Relaxed structures: Ti2SnN

In Ti2SnN, every Ti atom was replaced by Zr, Mo or Hf. Each began in the structure of Ti2SnN, and the atoms and the lattice relaxed within its symmetry.

Ti2SnN (P63/mmc), relaxed in LDA (Quantum ESPRESSO):
{"group": "P6_3/mmc", "cell": {"a": 3.106, "c": 13.198}, "sites": [["N", "2a", 0, 0, 0], ["Sn", "2c", "1/3", "2/3", 0.25], ["Ti", "4f", "1/3", "2/3", 0.5787]]}

Ti2SnN (P63/mmc), relaxed in MS-B86bl (VASP):
{"group": "P6_3/mmc", "cell": {"a": 3.123, "c": 13.651}, "sites": [["N", "2a", 0, 0, 0], ["Sn", "2c", "1/3", "2/3", 0.25], ["Ti", "4f", "1/3", "2/3", 0.5818]]}

Ti2SnN (P63/mmc), relaxed in HSE12s (our DFT code):
{"group": "P6_3/mmc", "cell": {"a": 3.143, "c": 13.3}, "sites": [["N", "2a", 0, 0, 0], ["Sn", "2c", "1/3", "2/3", 0.25], ["Ti", "4f", "1/3", "2/3", 0.5769]]}

Zr2SnN (P63/mmc), relaxed in PBEsol (our DFT code):
{"group": "P6_3/mmc", "cell": {"a": 3.273, "c": 14.547}, "sites": [["N", "2a", 0, 0, 0], ["Sn", "2c", "1/3", "2/3", 0.25], ["Zr", "4f", "1/3", "2/3", 0.5854]]}

Zr2SnN (P63/mmc), relaxed in r2SCAN+SOC (our DFT code):
{"group": "P6_3/mmc", "cell": {"a": 3.305, "c": 14.629}, "sites": [["N", "2a", 0, 0, 0], ["Sn", "2c", "1/3", "2/3", 0.25], ["Zr", "4f", "1/3", "2/3", 0.5856]]}

Zr2SnN (P63/mmc), relaxed in HSE06 (our DFT code):
{"group": "P6_3/mmc", "cell": {"a": 3.288, "c": 14.627}, "sites": [["N", "2a", 0, 0, 0], ["Sn", "2c", "1/3", "2/3", 0.25], ["Zr", "4f", "1/3", "2/3", 0.5847]]}

Zr2SnN (P63/mmc), relaxed in HSE12s (our DFT code):
{"group": "P6_3/mmc", "cell": {"a": 3.285, "c": 14.618}, "sites": [["N", "2a", 0, 0, 0], ["Sn", "2c", "1/3", "2/3", 0.25], ["Zr", "4f", "1/3", "2/3", 0.5846]]}

Mo2SnN (P63/mmc), relaxed in r2SCAN (our DFT code):
{"group": "P6_3/mmc", "cell": {"a": 3.262, "c": 12.882}, "sites": [["Mo", "4f", "1/3", "2/3", 0.5754], ["N", "2a", 0, 0, 0], ["Sn", "2c", "1/3", "2/3", 0.25]]}

Mo2SnN (P63/mmc), relaxed in PBEsol (our DFT code):
{"group": "P6_3/mmc", "cell": {"a": 3.218, "c": 12.916}, "sites": [["Mo", "4f", "1/3", "2/3", 0.5766], ["N", "2a", 0, 0, 0], ["Sn", "2c", "1/3", "2/3", 0.25]]}

Mo2SnN (P63/mmc), relaxed in r2SCAN+SOC (our DFT code):
{"group": "P6_3/mmc", "cell": {"a": 3.263, "c": 12.878}, "sites": [["Mo", "4f", "1/3", "2/3", 0.5754], ["N", "2a", 0, 0, 0], ["Sn", "2c", "1/3", "2/3", 0.25]]}

Mo2SnN (P63/mmc), relaxed in HSE06 (our DFT code):
{"group": "P6_3/mmc", "cell": {"a": 3.244, "c": 12.825}, "sites": [["Mo", "4f", "1/3", "2/3", 0.5743], ["N", "2a", 0, 0, 0], ["Sn", "2c", "1/3", "2/3", 0.25]]}

Mo2SnN (P63/mmc), relaxed in HSE12s (our DFT code):
{"group": "P6_3/mmc", "cell": {"a": 3.241, "c": 12.79}, "sites": [["Mo", "4f", "1/3", "2/3", 0.5737], ["N", "2a", 0, 0, 0], ["Sn", "2c", "1/3", "2/3", 0.25]]}

Hf2SnN (P63/mmc), relaxed in PBEsol (our DFT code):
{"group": "P6_3/mmc", "cell": {"a": 3.231, "c": 14.42}, "sites": [["Hf", "4f", "1/3", "2/3", 0.5859], ["N", "2a", 0, 0, 0], ["Sn", "2c", "1/3", "2/3", 0.25]]}

Hf2SnN (P63/mmc), relaxed in LDA (Quantum ESPRESSO):
{"group": "P6_3/mmc", "cell": {"a": 3.208, "c": 14.284}, "sites": [["Hf", "4f", "1/3", "2/3", 0.5858], ["N", "2a", 0, 0, 0], ["Sn", "2c", "1/3", "2/3", 0.25]]}

Hf2SnN (P63/mmc), relaxed in MS-B86bl (VASP):
{"group": "P6_3/mmc", "cell": {"a": 3.237, "c": 14.52}, "sites": [["Hf", "4f", "1/3", "2/3", 0.5859], ["N", "2a", 0, 0, 0], ["Sn", "2c", "1/3", "2/3", 0.25]]}

Hf2SnN (P63/mmc), relaxed in r2SCAN+SOC (our DFT code):
{"group": "P6_3/mmc", "cell": {"a": 3.25, "c": 14.49}, "sites": [["Hf", "4f", "1/3", "2/3", 0.586], ["N", "2a", 0, 0, 0], ["Sn", "2c", "1/3", "2/3", 0.25]]}

Hf2SnN (P63/mmc), relaxed in HSE06 (our DFT code):
{"group": "P6_3/mmc", "cell": {"a": 3.251, "c": 14.534}, "sites": [["Hf", "4f", "1/3", "2/3", 0.5854], ["N", "2a", 0, 0, 0], ["Sn", "2c", "1/3", "2/3", 0.25]]}

Hf2SnN (P63/mmc), relaxed in HSE12s (our DFT code):
{"group": "P6_3/mmc", "cell": {"a": 3.251, "c": 14.522}, "sites": [["Hf", "4f", "1/3", "2/3", 0.5853], ["N", "2a", 0, 0, 0], ["Sn", "2c", "1/3", "2/3", 0.25]]}

Hf2SnN (P63/mmc), held on the lattice of Ti2SnN, relaxed in r2SCAN (our DFT code):
{"group": "P6_3/mmc", "cell": {"a": 3.157, "c": 13.409}, "sites": [["Hf", "4f", "1/3", "2/3", 0.5883], ["N", "2a", 0, 0, 0], ["Sn", "2c", "1/3", "2/3", 0.25]]}

Hf2SnN (P63/mmc), held on the lattice of Ti2SnN, relaxed in PBEsol (our DFT code):
{"group": "P6_3/mmc", "cell": {"a": 3.131, "c": 13.332}, "sites": [["Hf", "4f", "1/3", "2/3", 0.5883], ["N", "2a", 0, 0, 0], ["Sn", "2c", "1/3", "2/3", 0.25]]}

Hf2SnN (P63/mmc), held on the lattice of Ti2SnN, relaxed in r2SCAN+SOC (our DFT code):
{"group": "P6_3/mmc", "cell": {"a": 3.156, "c": 13.409}, "sites": [["Hf", "4f", "1/3", "2/3", 0.5883], ["N", "2a", 0, 0, 0], ["Sn", "2c", "1/3", "2/3", 0.25]]}

Hf2SnN (P63/mmc), held on the lattice of Ti2SnN, relaxed in HSE06 (our DFT code):
{"group": "P6_3/mmc", "cell": {"a": 3.152, "c": 13.311}, "sites": [["Hf", "4f", "1/3", "2/3", 0.5887], ["N", "2a", 0, 0, 0], ["Sn", "2c", "1/3", "2/3", 0.25]]}

Hf2SnN (P63/mmc), held on the lattice of Ti2SnN, relaxed in HSE12s (our DFT code):
{"group": "P6_3/mmc", "cell": {"a": 3.143, "c": 13.303}, "sites": [["Hf", "4f", "1/3", "2/3", 0.5886], ["N", "2a", 0, 0, 0], ["Sn", "2c", "1/3", "2/3", 0.25]]}
